Relaxed structures: Al0.375Ga0.625As/AlAs0.6875P0.3125 on GaAs(001)

Each layer is strained to the substrate's lattice, and an alloy is one quasirandom cell.

A superlattice of the two layers (Al33As42Ga15P6), relaxed in r2SCAN:
96
Lattice="7.9917 0 0 0 7.9917 0 0 0 33.6321" pbc="T T T"
Ga 3.996 0.002 0.731
Ga 4.005 3.996 0.707
Ga 7.983 3.999 0.7
Al 0 7.988 0.723
As 1.995 0.004 2.137
As 5.997 0.004 2.138
As 1.997 3.992 2.114
As 5.995 3.992 2.131
Al 1.998 2.003 3.545
Ga 1.999 5.988 3.535
Ga 5.993 5.991 3.541
Al 5.994 1.999 3.55
As 0.002 1.999 4.959
As 3.994 1.998 4.957
As 0.002 5.993 4.959
As 3.994 5.996 4.958
Al 0.001 0 6.372
Al 3.995 0.002 6.375
Al 0 3.996 6.368
Ga 3.996 3.998 6.371
As 1.997 3.997 7.781
As 5.995 3.997 7.781
As 1.998 7.99 7.783
As 5.994 7.99 7.783
Ga 2 2 9.198
Ga 5.993 2.001 9.199
Ga 2 5.991 9.197
Ga 5.992 5.99 9.199
As 0.001 1.998 10.611
As 3.995 2 10.612
As 0.001 5.992 10.608
As 3.995 5.992 10.61
Ga 0.003 3.998 12.022
Ga 3.993 3.998 12.025
Al 0 7.987 12.016
Ga 3.996 7.989 12.019
As 1.996 0.003 13.427
As 5.997 0.003 13.426
As 1.998 3.991 13.449
As 5.994 3.992 13.433
Al 5.994 1.994 14.844
Ga 2 6.004 14.846
Ga 5.992 5.995 14.834
Al 1.998 1.985 14.858
As 4.003 1.986 16.262
As 7.985 1.985 16.26
As 4.003 6.004 16.264
As 7.985 6.005 16.26
Al 7.989 3.995 17.649
Al 4.035 0.001 17.697
Al 7.952 -0.001 17.695
Al 3.999 3.994 17.652
As 1.996 0 19.077
P 5.995 0.001 19.062
As 1.996 3.995 19.058
As 5.996 3.995 19.06
Al 5.995 1.957 20.432
Al 5.998 6.035 20.427
Al 1.996 2.006 20.483
Al 1.994 5.985 20.477
As 4.012 2.002 21.872
As 7.975 2.002 21.876
As 4.012 5.99 21.854
As 7.975 5.991 21.874
Al 7.989 0 23.277
Al 4.045 4.006 23.29
Al 7.941 3.997 23.306
Al 3.999 7.982 23.26
As 2.005 4.006 24.669
P 5.985 4.006 24.673
As 2.006 7.983 24.673
As 5.985 7.983 24.675
Al 5.951 2.041 26.021
Al 2.042 1.996 26.066
Al 2.001 5.997 26.101
Al 5.99 5.953 26.057
P 4.013 1.999 27.404
As 7.977 1.999 27.401
P 4.011 5.993 27.401
P 7.976 5.993 27.399
Al 4 3.999 28.715
Al 4.046 7.989 28.732
Al 7.988 4.04 28.752
Al 7.94 7.949 28.768
As 2.009 4.003 30.136
As 5.983 4.003 30.143
As 2.006 7.984 30.113
P 5.984 7.983 30.131
Al 1.997 1.991 31.529
Al 5.994 1.953 31.497
Al 2.007 6 31.543
Al 5.984 6.038 31.511
As 4.004 1.987 32.926
As 7.984 1.984 32.926
As 4.004 6.006 32.943
As 7.984 6.007 32.925
